Relaxed structures from a DFT study of Zn on Ge's site at the 30° Shockley partial in Ge (Fd-3m)

They can include metastable forms and reference structures, such as a clean host or a free molecule. Learned potentials proposed many of the starting structures, and made any amorphous part.

The defect in the dipole's cell (Ge575Zn, charge -1, net moment 1 μB), relaxed in r2SCAN:
576
Lattice="21.4749 -19.7064 0.976 20.3655 19.7064 -0.8394 0 0 16.0607" pbc="T T T"
Ge 12.513 9.434 -0.345
Ge 28.772 10.252 -0.277
Ge 17.224 6.147 -0.167
Ge 26.496 6.96 -0.188
Ge 19.523 9.42 -0.153
Ge 26.472 9.41 -0.198
Ge 14.852 10.252 -0.222
Ge 14.863 12.725 -0.204
Ge 21.944 2.859 -0.055
Ge 17.28 3.687 -0.097
Ge 24.248 3.683 -0.081
Ge 24.189 6.138 -0.137
Ge 19.546 6.961 -0.138
Ge 21.844 10.236 -0.147
Ge 21.85 12.695 -0.117
Ge 17.207 13.53 -0.13
Ge 24.167 13.514 -0.143
Ge 24.206 15.972 -0.075
Ge 17.267 15.996 -0.049
Ge 19.612 16.806 -0.023
Ge 19.747 -0.417 0.085
Ge 15.199 0.406 0.072
Ge 22.047 0.402 0.061
Ge 12.934 -0.428 0.153
Ge 12.97 -2.9 0.287
Ge 26.891 -2.871 0.259
Ge 31.709 -3.553 0.406
Ge 10.747 -6.302 0.463
Ge 31.637 -6.045 0.505
Ge 10.741 -3.895 0.46
Ge 8.41 -7.022 0.586
Ge 6.142 -2.894 0.703
Zn 33.998 -2.828 0.844
Ge 6.202 -0.408 0.879
Ge 3.946 0.429 0.978
Ge 41.286 -0.427 1.115
Ge 38.997 0.407 1.177
Ge 4.233 2.887 1.204
Ge 6.602 3.691 1.282
Ge 34.269 -0.469 1.439
Ge 6.65 6.159 1.366
Ge 34.564 3.761 1.506
Ge 34.585 6.2 1.55
Ge 8.998 6.949 1.576
Ge 11.348 10.297 1.628
Ge 32.255 2.997 1.731
Ge 13.711 6.142 1.741
Ge 29.96 7.008 1.678
Ge 29.943 9.447 1.699
Ge 9.599 -0.651 1.796
Ge 11.434 2.814 1.751
Ge 13.754 3.675 1.829
Ge 27.668 6.15 1.807
Ge 16.04 6.964 1.823
Ge 16.025 9.43 1.798
Ge 18.355 10.243 1.849
Ge 25.314 10.227 1.82
Ge 25.313 12.677 1.845
Ge 18.459 2.862 1.935
Ge 25.422 2.861 1.926
Ge 20.773 3.68 1.94
Ge 27.716 3.695 1.862
Ge 20.713 6.137 1.88
Ge 23.027 6.955 1.871
Ge 23.001 9.41 1.857
Ge 18.368 12.707 1.878
Ge 20.697 13.52 1.901
Ge 30.117 -0.402 2.026
Ge 25.558 0.405 2.016
Ge 20.752 15.981 1.976
Ge 23.075 16.807 1.957
Ge 16.287 -0.419 2.133
Ge 23.256 -0.419 2.058
Ge 11.748 0.386 2.133
Ge 18.587 0.407 2.09
Ge 18.762 -16.823 2.2
Ge 21.083 -15.989 2.177
Ge 21.068 -3.691 2.207
Ge 16.422 -2.876 2.225
Ge 23.38 -2.875 2.209
Ge 21.139 -13.529 2.251
Ge 16.525 -12.689 2.313
Ge 23.464 -12.709 2.264
Ge 16.526 -10.238 2.337
Ge 23.483 -10.247 2.296
Ge 18.837 -9.42 2.295
Ge 25.811 -9.432 2.34
Ge 18.814 -6.965 2.28
Ge 25.803 -6.967 2.319
Ge 14.173 -6.166 2.349
Ge 21.127 -6.148 2.266
Ge 14.129 -3.71 2.292
Ge 28.084 -3.674 2.319
Ge 30.409 -2.846 2.339
Ge 28.13 -6.142 2.391
Ge 9.582 -3.009 2.434
Ge 32.267 0.645 2.378
Ge 30.498 -10.27 2.502
Ge 11.896 -9.462 2.461
Ge 11.882 -7.022 2.482
Ge 32.847 -6.916 2.538
Ge 7.255 -6.217 2.613
Ge 7.277 -3.778 2.656
Ge 35.195 -6.106 2.769
Ge 35.23 -3.621 2.798
Ge 7.577 0.377 2.803
Ge 37.595 -2.901 2.962
Ge 2.83 -0.426 2.979
Ge 0.544 0.415 3.041
Ge 37.88 -0.438 3.185
Ge 35.628 0.432 3.285
Ge 7.801 2.826 3.27
Ge 35.704 2.904 3.473
Ge 10.177 6.086 3.619
Ge 33.43 7.01 3.575
Ge 10.172 3.588 3.684
Ge 31.101 3.887 3.703
Ge 31.092 6.293 3.701
Ge 12.511 6.948 3.719
Ge 12.513 9.435 3.665
Ge 28.789 10.236 3.737
Ge 17.217 6.141 3.848
Ge 26.508 6.965 3.823
Ge 26.478 9.416 3.816
Ge 14.852 10.248 3.795
Ge 14.866 12.723 3.807
Ge 14.949 2.856 3.881
Ge 28.874 2.883 3.868
Ge 17.273 3.68 3.92
Ge 24.257 3.68 3.931
Ge 24.201 6.137 3.875
Ge 19.541 6.957 3.878
Ge 19.523 9.419 3.859
Ge 21.844 10.236 3.867
Ge 21.858 12.696 3.895
Ge 17.208 13.524 3.891
Ge 24.178 13.515 3.87
Ge 24.227 15.975 3.934
Ge 28.912 0.411 3.992
Ge 21.953 2.86 3.958
Ge 17.28 15.988 3.981
Ge 19.613 16.808 4.006
Ge 19.796 -0.415 4.086
Ge 26.644 -0.417 4.079
Ge 15.074 0.403 4.12
Ge 22.096 0.405 4.063
Ge 22.219 -16.818 4.176
Ge 17.638 -15.974 4.233
Ge 24.559 -15.986 4.197
Ge 17.594 -3.695 4.232
Ge 24.555 -3.696 4.245
Ge 19.897 -2.872 4.203
Ge 12.766 -0.454 4.232
Ge 17.676 -13.519 4.301
Ge 24.621 -13.525 4.275
Ge 19.989 -12.7 4.269
Ge 26.961 -12.711 4.339
Ge 19.996 -10.241 4.299
Ge 22.315 -9.426 4.3
Ge 15.346 -6.972 4.344
Ge 22.295 -6.967 4.284
Ge 17.651 -6.15 4.289
Ge 24.616 -6.154 4.309
Ge 12.971 -2.902 4.309
Ge 26.868 -2.867 4.279
Ge 13.068 -10.265 4.438
Ge 26.99 -10.241 4.362
Ge 15.367 -9.423 4.355
Ge 29.343 -6.938 4.426
Ge 31.703 -3.583 4.436
Ge 29.329 -9.423 4.48
Ge 10.7 -6.173 4.487
Ge 31.682 -6.079 4.517
Ge 10.684 -3.71 4.492
Ge 8.407 -7.022 4.603
Ge 6.186 -2.924 4.709
Ge 6.4 -0.457 4.825
Ge 34.111 -2.861 4.851
Ge 4.098 0.409 4.942
Ge 32.31 0.641 4.94
Ge 41.228 -0.426 5.176
Ge 38.941 0.415 5.248
Ge 4.255 2.878 5.208
Ge 34.449 -0.424 5.267
Ge 6.616 3.682 5.276
Ge 6.659 6.153 5.37
Ge 34.584 3.784 5.494
Ge 32.29 2.991 5.613
Ge 34.591 6.218 5.562
Ge 9.004 6.945 5.586
Ge 11.348 10.281 5.647
Ge 29.953 7.018 5.747
Ge 29.942 9.454 5.744
Ge 11.403 2.795 5.781
Ge 13.737 3.656 5.849
Ge 13.7 6.129 5.76
Ge 27.661 6.155 5.83
Ge 16.034 6.95 5.839
Ge 16.026 9.418 5.811
Ge 25.314 10.223 5.835
Ge 30.264 -0.368 5.928
Ge 18.464 2.862 5.946
Ge 27.708 3.701 5.871
Ge 20.716 6.137 5.891
Ge 23.029 6.953 5.881
Ge 23.002 9.408 5.869
Ge 18.357 10.233 5.864
Ge 18.377 12.697 5.892
Ge 25.309 12.673 5.865
Ge 20.706 13.516 5.912
Ge 25.415 2.865 5.951
Ge 20.775 3.68 5.952
Ge 20.769 15.977 5.989
Ge 23.093 16.808 5.966
Ge 16.324 -0.42 6.098
Ge 23.226 -0.419 6.108
Ge 18.615 0.407 6.07
Ge 25.517 0.409 6.081
Ge 18.755 -16.817 6.226
Ge 21.079 -15.985 6.2
Ge 21.062 -3.691 6.227
Ge 16.424 -2.877 6.23
Ge 23.372 -2.875 6.23
Ge 21.136 -13.525 6.27
Ge 16.532 -12.684 6.322
Ge 23.461 -12.701 6.283
Ge 23.484 -10.239 6.311
Ge 18.838 -9.418 6.312
Ge 18.812 -6.964 6.3
Ge 25.811 -6.957 6.332
Ge 21.124 -6.148 6.285
Ge 14.133 -3.714 6.313
Ge 28.108 -3.658 6.318
Ge 11.574 0.359 6.257
Ge 16.528 -10.234 6.353
Ge 11.896 -9.465 6.45
Ge 25.815 -9.423 6.357
Ge 11.886 -7.027 6.446
Ge 14.178 -6.168 6.357
Ge 28.143 -6.131 6.404
Ge 30.448 -2.808 6.371
Ge 30.497 -10.274 6.517
Ge 32.839 -6.938 6.575
Ge 7.248 -6.223 6.635
Ge 9.551 -2.998 6.583
Ge 7.257 -3.786 6.704
Ge 35.187 -6.151 6.792
Ge 35.22 -3.677 6.9
Ge 2.901 -0.423 6.937
Ge 7.392 0.415 6.927
Ge 37.585 -2.887 6.971
Ge 0.614 0.417 7.012
Ge 37.74 -0.416 7.244
Ge 9.529 -0.646 7.258
Ge 7.765 2.849 7.304
Ge 35.434 0.445 7.37
Ge 35.654 2.912 7.487
Ge 10.167 6.089 7.64
Ge 33.431 7.013 7.592
Ge 10.154 3.595 7.705
Ge 31.158 3.7 7.702
Ge 31.138 6.162 7.707
Ge 12.506 6.944 7.737
Ge 12.514 9.428 7.685
Ge 26.495 6.96 7.842
Ge 26.472 9.411 7.834
Ge 14.855 10.237 7.806
Ge 28.771 10.253 7.755
Ge 14.877 12.709 7.828
Ge 14.964 2.855 7.893
Ge 28.87 2.888 7.876
Ge 17.281 3.683 7.932
Ge 24.246 3.684 7.949
Ge 17.226 6.14 7.861
Ge 24.188 6.138 7.893
Ge 19.547 6.957 7.891
Ge 19.526 9.417 7.876
Ge 21.847 10.233 7.882
Ge 21.854 12.692 7.913
Ge 17.219 13.518 7.9
Ge 24.17 13.513 7.886
Ge 29.075 0.44 7.953
Ge 21.943 2.86 7.975
Ge 17.28 15.982 7.987
Ge 24.214 15.971 7.954
Ge 19.622 16.806 8.009
Ge 19.745 -0.417 8.115
Ge 26.766 -0.413 8.06
Ge 15.199 0.405 8.102
Ge 22.044 0.404 8.091
Ge 22.236 -16.817 8.185
Ge 24.573 -15.988 8.201
Ge 17.582 -3.693 8.249
Ge 19.883 -2.873 8.219
Ge 12.934 -0.429 8.184
Ge 17.613 -15.986 8.254
Ge 17.662 -13.526 8.319
Ge 24.628 -13.526 8.284
Ge 19.98 -12.705 8.287
Ge 26.968 -12.72 8.349
Ge 19.995 -10.245 8.315
Ge 22.316 -9.425 8.316
Ge 22.3 -6.965 8.298
Ge 17.639 -6.15 8.306
Ge 24.624 -6.149 8.323
Ge 24.569 -3.688 8.253
Ge 12.97 -2.9 8.318
Ge 26.894 -2.866 8.289
Ge 26.991 -10.247 8.376
Ge 15.36 -9.43 8.371
Ge 15.333 -6.978 8.363
Ge 29.332 -6.942 8.447
Ge 13.05 -10.247 8.456
Ge 29.328 -9.428 8.497
Ge 10.748 -6.302 8.494
Ge 31.669 -6.086 8.547
Ge 10.741 -3.895 8.491
Ge 31.666 -3.588 8.482
Ge 8.41 -7.022 8.618
Ge 6.148 -2.894 8.733
Ge 34.042 -2.838 8.905
Ge 6.204 -0.408 8.909
Ge 3.947 0.429 9.009
Ge 41.292 -0.426 9.145
Ge 39.005 0.413 9.211
Ge 4.234 2.888 9.236
Ge 6.602 3.69 9.312
Ge 34.266 -0.394 9.397
Ge 6.649 6.157 9.397
Ge 34.564 3.761 9.54
Ge 34.583 6.201 9.58
Ge 8.998 6.945 9.607
Ge 29.958 7.009 9.711
Ge 29.943 9.448 9.732
Ge 11.349 10.276 9.664
Ge 9.6 -0.652 9.826
Ge 11.434 2.812 9.782
Ge 32.258 2.989 9.759
Ge 13.712 6.139 9.772
Ge 27.666 6.152 9.838
Ge 16.043 6.954 9.849
Ge 16.031 9.416 9.826
Ge 13.755 3.673 9.859
Ge 27.713 3.697 9.893
Ge 20.713 6.137 9.911
Ge 23.026 6.954 9.902
Ge 23.002 9.41 9.888
Ge 18.359 10.237 9.878
Ge 25.314 10.227 9.85
Ge 18.375 12.7 9.913
Ge 25.313 12.677 9.876
Ge 20.703 13.517 9.928
Ge 25.552 0.407 10.047
Ge 18.459 2.862 9.967
Ge 25.419 2.864 9.956
Ge 20.772 3.68 9.971
Ge 20.764 15.977 10.005
Ge 23.084 16.806 9.984
Ge 23.252 -0.419 10.088
Ge 30.092 -0.399 10.052
Ge 18.587 0.407 10.121
Ge 18.763 -16.82 10.233
Ge 21.085 -15.988 10.208
Ge 21.063 -3.691 10.234
Ge 23.374 -2.874 10.235
Ge 16.286 -0.419 10.164
Ge 11.749 0.385 10.164
Ge 21.138 -13.529 10.282
Ge 16.524 -12.692 10.344
Ge 23.464 -12.709 10.295
Ge 23.482 -10.247 10.326
Ge 18.836 -9.422 10.325
Ge 18.812 -6.966 10.31
Ge 25.801 -6.967 10.348
Ge 21.125 -6.148 10.296
Ge 14.127 -3.71 10.324
Ge 28.085 -3.679 10.343
Ge 16.42 -2.876 10.256
Ge 16.525 -10.24 10.367
Ge 25.811 -9.431 10.371
Ge 14.172 -6.166 10.38
Ge 28.13 -6.145 10.429
Ge 30.41 -2.827 10.426
Ge 32.243 0.632 10.404
Ge 30.494 -10.274 10.536
Ge 11.895 -9.461 10.494
Ge 11.881 -7.021 10.515
Ge 9.584 -3.009 10.466
Ge 32.842 -6.943 10.596
Ge 7.255 -6.216 10.644
Ge 7.279 -3.777 10.688
Ge 35.195 -6.163 10.802
Ge 7.578 0.377 10.834
Ge 35.228 -3.694 10.898
Ge 37.604 -2.904 10.98
Ge 2.83 -0.427 11.009
Ge 0.544 0.414 11.074
Ge 37.889 -0.444 11.213
Ge 35.629 0.383 11.335
Ge 7.801 2.825 11.301
Ge 35.696 2.872 11.496
Ge 33.43 7.005 11.608
Ge 10.172 3.587 11.714
Ge 31.102 3.873 11.734
Ge 10.176 6.084 11.651
Ge 31.093 6.282 11.73
Ge 12.514 9.428 11.705
Ge 12.511 6.943 11.751
Ge 26.477 9.417 11.847
Ge 14.856 10.233 11.816
Ge 28.788 10.237 11.768
Ge 14.874 12.698 11.847
Ge 14.949 2.857 11.912
Ge 28.869 2.882 11.898
Ge 17.217 6.141 11.88
Ge 24.2 6.138 11.907
Ge 19.54 6.958 11.909
Ge 26.506 6.966 11.855
Ge 19.522 9.418 11.892
Ge 21.844 10.236 11.897
Ge 21.858 12.696 11.928
Ge 17.211 13.519 11.919
Ge 24.178 13.515 11.9
Ge 28.907 0.412 12.034
Ge 21.952 2.861 11.989
Ge 17.273 3.68 11.952
Ge 24.256 3.681 11.963
Ge 17.28 15.983 12.014
Ge 24.228 15.975 11.965
Ge 19.613 16.804 12.022
Ge 19.796 -0.415 12.118
Ge 26.639 -0.419 12.106
Ge 22.095 0.405 12.095
Ge 22.219 -16.819 12.208
Ge 24.558 -15.988 12.227
Ge 19.896 -2.872 12.233
Ge 15.074 0.403 12.151
Ge 17.631 -15.989 12.266
Ge 17.67 -13.53 12.332
Ge 24.62 -13.526 12.306
Ge 19.984 -12.706 12.3
Ge 19.993 -10.247 12.329
Ge 22.312 -9.429 12.33
Ge 22.292 -6.97 12.313
Ge 17.651 -6.151 12.319
Ge 24.612 -6.157 12.339
Ge 17.594 -3.696 12.262
Ge 24.548 -3.698 12.264
Ge 12.971 -2.902 12.341
Ge 26.858 -2.869 12.302
Ge 12.766 -0.453 12.263
Ge 26.959 -12.713 12.37
Ge 26.988 -10.243 12.394
Ge 15.367 -9.425 12.385
Ge 15.345 -6.974 12.375
Ge 13.068 -10.268 12.469
Ge 29.326 -9.428 12.515
Ge 29.338 -6.944 12.464
Ge 10.7 -6.172 12.518
Ge 10.683 -3.709 12.524
Ge 31.688 -3.594 12.508
Ge 8.406 -7.021 12.634
Ge 31.677 -6.09 12.567
Ge 6.186 -2.924 12.74
Ge 34.093 -2.893 12.923
Ge 6.399 -0.457 12.855
Ge 4.097 0.408 12.973
Ge 32.314 0.61 12.975
Ge 41.222 -0.43 13.205
Ge 4.254 2.877 13.238
Ge 34.454 -0.453 13.326
Ge 38.932 0.404 13.292
Ge 6.615 3.68 13.306
Ge 6.658 6.151 13.402
Ge 34.585 3.761 13.525
Ge 32.29 2.969 13.643
Ge 34.591 6.202 13.591
Ge 9.002 6.944 13.616
Ge 11.345 10.286 13.68
Ge 11.403 2.796 13.812
Ge 13.7 6.129 13.793
Ge 29.954 7.014 13.775
Ge 16.023 9.422 13.845
Ge 29.942 9.451 13.772
Ge 13.737 3.656 13.88
Ge 27.709 3.7 13.903
Ge 20.715 6.138 13.923
Ge 27.662 6.154 13.86
Ge 16.033 6.955 13.871
Ge 23.029 6.954 13.912
Ge 23 9.409 13.901
Ge 18.355 10.237 13.895
Ge 25.312 10.224 13.866
Ge 18.373 12.701 13.927
Ge 25.307 12.674 13.897
Ge 20.702 13.518 13.942
Ge 30.256 -0.395 13.958
Ge 18.464 2.864 13.978
Ge 25.416 2.863 13.981
Ge 20.775 3.681 13.983
Ge 20.761 15.979 14.016
Ge 23.086 16.807 13.994
Ge 16.325 -0.42 14.129
Ge 23.229 -0.42 14.138
Ge 18.615 0.408 14.102
Ge 25.521 0.407 14.115
Ge 21.074 -15.989 14.23
Ge 18.751 -16.826 14.26
Ge 21.132 -13.529 14.301
Ge 23.457 -12.705 14.314
Ge 23.48 -10.244 14.341
Ge 18.837 -9.422 14.342
Ge 18.812 -6.966 14.33
Ge 21.124 -6.15 14.315
Ge 14.135 -3.713 14.344
Ge 21.065 -3.692 14.255
Ge 28.08 -3.666 14.334
Ge 16.426 -2.877 14.262
Ge 23.375 -2.876 14.258
Ge 11.573 0.359 14.287
Ge 16.529 -12.69 14.353
Ge 16.526 -10.239 14.382
Ge 25.81 -9.428 14.388
Ge 25.805 -6.963 14.361
Ge 14.178 -6.169 14.387
Ge 28.133 -6.137 14.439
Ge 30.404 -2.834 14.432
Ge 11.897 -9.466 14.48
Ge 11.886 -7.028 14.476
Ge 30.496 -10.276 14.552
Ge 32.843 -6.934 14.625
Ge 9.549 -2.998 14.615
Ge 7.247 -6.223 14.665
Ge 7.255 -3.786 14.736
Ge 35.196 -6.139 14.8
Ge 35.187 -3.69 14.995
Ge 37.555 -2.912 14.982
Ge 2.897 -0.424 14.967
Ge 0.609 0.413 15.043
Ge 7.391 0.415 14.958
Ge 9.528 -0.645 15.289
Ge 37.719 -0.437 15.277
Ge 7.764 2.849 15.335
Ge 35.414 0.421 15.458
Ge 35.659 2.895 15.519
Ge 33.434 7.007 15.62
Ge 10.153 3.596 15.736
Ge 31.159 3.696 15.731
Ge 10.167 6.091 15.67
Ge 31.14 6.158 15.733
Ge 12.505 6.949 15.768
Ge 14.964 2.856 15.924
Ge 28.872 2.883 15.906
Ge 29.088 0.437 15.991
Ge 26.776 -0.416 16.091
Ge 22.233 -16.821 16.215
Ge 24.569 -15.992 16.231
Ge 17.609 -15.986 16.285
Ge 24.624 -13.531 16.313
Ge 19.979 -12.705 16.317
Ge 19.995 -10.245 16.345
Ge 22.315 -9.426 16.346
Ge 22.301 -6.966 16.329
Ge 17.64 -6.151 16.336
Ge 17.586 -3.693 16.28
Ge 24.568 -3.688 16.284
Ge 19.889 -2.873 16.25
Ge 17.662 -13.526 16.351
Ge 26.963 -12.725 16.379
Ge 26.985 -10.256 16.405
Ge 15.361 -9.431 16.401
Ge 15.334 -6.978 16.392
Ge 24.623 -6.15 16.354
Ge 13.051 -10.25 16.484
Ge 29.316 -9.434 16.527
Ge 29.332 -6.955 16.475
